Relaxed point defects in CuBe2AlTe4 (I-42m)

Each is one defect in a periodic cell, named by the atoms that it adds and removes. Nearby atoms may have rearranged, and its site needn't be the most stable one. Unless it was free, the lattice is the bulk crystal's, which may come from another functional.

One interstitial H atom (Al6Be12Cu6HTe24, charge +1), loosely relaxed in r2SCAN:
49
Lattice="2.9195 -8.7586 -5.867 2.9195 8.7586 -5.867 8.7586 -2.9195 5.867" pbc="T T T"
Be 5.842 -2.93 -8.818
Te 4.371 -1.46 -7.454
Te 10.187 -1.494 -7.453
Te 7.24 1.406 -7.54
Te 4.32 4.344 -7.462
Te 7.325 -4.352 -7.447
Al 5.839 -5.843 -5.89
Cu 2.939 -2.893 -5.887
Cu 8.764 -2.93 -5.89
Al 5.794 -0.043 -5.778
Te 13.138 -1.488 -4.353
Te 4.334 7.298 -4.358
Te 7.321 -7.329 -4.32
Te 10.196 -4.353 -4.327
Te 4.355 -4.35 -4.326
Te 7.345 -1.509 -4.306
Te 4.327 1.501 -4.303
Te 10.17 1.475 -4.341
Te 7.295 4.357 -4.328
Be 5.86 -8.831 -3.021
Be 8.784 -5.853 -2.964
Be 2.854 -5.797 -3.012
Be 5.807 -2.902 -2.952
Be 11.669 -2.913 -2.955
Be 2.903 0.003 -2.927
Be 8.745 0.003 -2.932
Be 5.829 2.909 -2.933
Te 10.261 -7.252 -1.575
Te 7.312 -4.358 -1.597
Te 4.4 -1.426 -1.574
Te 10.235 -1.441 -1.581
Te 1.421 1.432 -1.57
Te 7.264 1.43 -1.578
Te 10.23 4.395 -1.588
H 5.893 -6.25 -1.45
Al 2.899 -2.927 -0.054
Al 8.753 -8.747 -0.045
Cu 5.82 -5.779 -0.007
Cu 5.837 0.001 -0.018
Cu 11.659 -0.003 -0.02
Al 8.758 2.909 -0.015
Al 8.785 -2.884 0.051
Te 10.244 1.43 1.549
Te 10.254 -4.414 1.557
Te 7.258 -1.417 1.56
Be 8.737 -5.836 2.906
Be 5.843 -2.923 2.918
Be 8.762 0.007 2.928
Cu 8.738 -2.928 5.836

One interstitial H atom (Al6Be12Cu6HTe24, charge -1), loosely relaxed in r2SCAN:
49
Lattice="2.9195 -8.7586 -5.867 2.9195 8.7586 -5.867 8.7586 -2.9195 5.867" pbc="T T T"
Be 5.766 -2.918 -8.715
Be 5.826 2.997 -8.646
Te 7.306 -4.341 -7.395
Te 10.267 -1.571 -7.408
Te 4.32 -1.444 -7.359
Te 7.308 1.521 -7.435
Te 4.461 4.505 -7.3
Al 11.669 0.008 -5.858
Al 5.857 0.112 -5.871
Cu 8.733 2.918 -5.87
Cu 2.96 3.016 -5.871
Al 5.824 -5.832 -5.831
Cu 2.902 -2.911 -5.832
Cu 8.75 -2.911 -5.847
Cu 14.539 -2.838 -5.832
Te 7.382 -7.296 -4.343
Te 4.346 -4.337 -4.278
Te 10.193 -4.325 -4.273
Te 7.338 -1.428 -4.319
Te 4.329 1.531 -4.285
Te 10.221 1.521 -4.301
Te 13.153 -1.408 -4.246
Te 7.343 4.313 -4.246
Te 4.169 7.331 -4.246
Be 6.397 -9.45 -3.618
Be 5.853 -2.879 -2.961
Be 8.757 -5.823 -2.907
Be 11.684 -2.88 -2.901
Be 2.916 0.031 -2.937
Be 8.79 0.038 -2.942
Be 5.829 2.931 -2.909
Be 11.744 2.905 -2.863
Be 8.809 5.755 -2.881
Te 7.266 -4.375 -1.554
Te 4.444 -1.367 -1.628
Te 7.323 1.478 -1.569
Te 10.242 -7.263 -1.547
Te 10.265 -1.378 -1.537
Te 1.424 1.442 -1.536
Te 10.303 4.392 -1.52
Cu 5.912 0.041 -0.053
Al 8.766 -2.888 0.001
Al 8.771 2.95 0.034
Al 3.108 -2.634 0.266
H 4.095 -1.543 1.302
Te 10.231 -4.38 1.575
Te 7.26 -1.443 1.572
Te 10.219 1.437 1.599
Be 8.738 -0.006 2.95

One interstitial H atom (Al16Be32Cu16HTe64, atomic moments summing to 0.7 μB), relaxed in r2SCAN:
129
Lattice="11.6781 11.6781 0 -11.6781 11.6781 0 0 11.6781 11.7341" pbc="T T T"
Al -2.899 2.93 0.013
Cu -5.827 5.87 0.026
Cu 0.001 5.852 0.009
Al 2.915 8.749 0.018
Al -2.924 8.774 0.009
Cu -5.845 11.693 0
Cu -0.024 11.674 0.029
Cu 5.842 11.682 0.009
Al 2.918 14.606 0.014
Te -4.392 16.103 1.512
Te -1.442 18.945 1.534
Te 1.401 21.894 1.504
Te 1.427 4.401 1.565
Te -1.443 7.273 1.564
Te 4.403 7.259 1.565
Te 1.42 10.237 1.571
Te 7.269 10.234 1.559
Te -4.424 10.25 1.567
Te -7.284 13.113 1.56
Te -1.454 13.113 1.571
Te 4.4 13.105 1.563
Te 10.248 13.101 1.562
Te 1.418 16.085 1.564
Te 7.269 16.083 1.565
Te 4.393 18.959 1.568
Be 2.912 5.837 2.935
Be -0.01 8.751 2.944
Be -2.929 11.671 2.945
Be 2.919 11.665 2.937
Be -5.801 14.607 2.893
Be -0.004 14.589 2.937
Be 5.84 14.587 2.935
Be 11.665 14.593 2.93
Be -2.912 17.508 2.915
Be 2.918 17.507 2.933
Be 8.754 17.514 2.939
Be -5.835 20.421 2.935
Be -0.004 20.416 2.912
Be 5.833 20.434 2.943
Be -2.917 23.34 2.931
Be 2.898 23.303 2.882
Te 1.495 7.326 4.307
Te -1.489 10.189 4.313
Te 4.363 10.184 4.306
Te -4.337 13.199 4.289
Te 1.496 13.166 4.304
Te 7.338 13.159 4.302
Te -1.484 16.033 4.306
Te 4.359 16.028 4.304
Te 10.195 16.027 4.304
Te -7.273 16.058 4.275
Te -4.33 18.999 4.302
Te 1.491 19.006 4.298
Te 7.335 19.012 4.307
Te -1.481 21.849 4.299
Te 4.318 21.856 4.285
Te 1.458 24.788 4.265
H -7.387 13.182 5.017
Cu -8.429 14.255 5.714
Al -6.053 11.89 5.776
Cu 2.922 8.766 5.867
Al -0.006 11.691 5.861
Al 5.839 11.686 5.864
Cu -2.918 14.616 5.872
Cu 2.918 14.609 5.865
Cu 8.758 14.603 5.864
Al -11.647 17.49 5.861
Al -5.819 17.537 5.878
Al -0.001 17.529 5.861
Al 5.836 17.534 5.859
Cu -2.918 20.442 5.871
Cu 2.909 20.441 5.867
Cu 8.73 20.472 5.889
Al -0.018 23.341 5.875
Te 7.23 21.953 7.331
Te 1.584 27.596 7.311
Te 1.476 10.192 7.418
Te -1.499 13.166 7.425
Te 4.343 13.164 7.424
Te -4.361 16.025 7.446
Te 1.476 16.032 7.423
Te 7.315 16.031 7.417
Te -7.327 19.003 7.426
Te -1.493 19.001 7.432
Te 4.342 19.007 7.423
Te 10.194 18.988 7.399
Te -4.361 21.867 7.426
Te 1.482 21.867 7.44
Te -1.498 24.834 7.424
Te 4.373 24.816 7.72
Be 5.853 20.467 8.749
Be 8.715 23.334 8.748
Be 2.916 11.668 8.796
Be -0.002 14.588 8.796
Be 5.84 14.591 8.794
Be -8.751 17.464 8.755
Be -2.916 17.51 8.808
Be 2.92 17.511 8.795
Be 8.764 17.511 8.782
Be -5.837 20.429 8.805
Be -0.001 20.424 8.805
Be 11.673 20.418 8.78
Be -2.923 23.344 8.804
Be 0.038 26.256 8.758
Be 2.864 23.298 8.913
Be 5.886 26.321 8.919
Te 7.276 18.965 10.135
Te 10.233 21.924 10.128
Te -1.397 27.758 10.13
Te 1.442 30.594 10.127
Te 1.437 13.109 10.168
Te -1.417 16.088 10.177
Te 4.415 16.087 10.166
Te 1.439 18.944 10.177
Te -4.397 18.95 10.18
Te -7.264 21.924 10.169
Te -1.425 21.921 10.177
Te 4.417 21.896 10.203
Te -4.401 24.787 10.17
Te 1.406 24.787 10.217
Te 7.304 24.782 10.204
Te 4.412 27.796 10.216
Cu -0.025 11.679 11.7
Al 2.923 14.604 11.727
Cu 5.845 17.548 11.705
Al -8.761 20.416 11.699
Al 8.757 20.447 11.705
Al -2.895 26.286 11.704
Cu 0.005 29.197 11.715
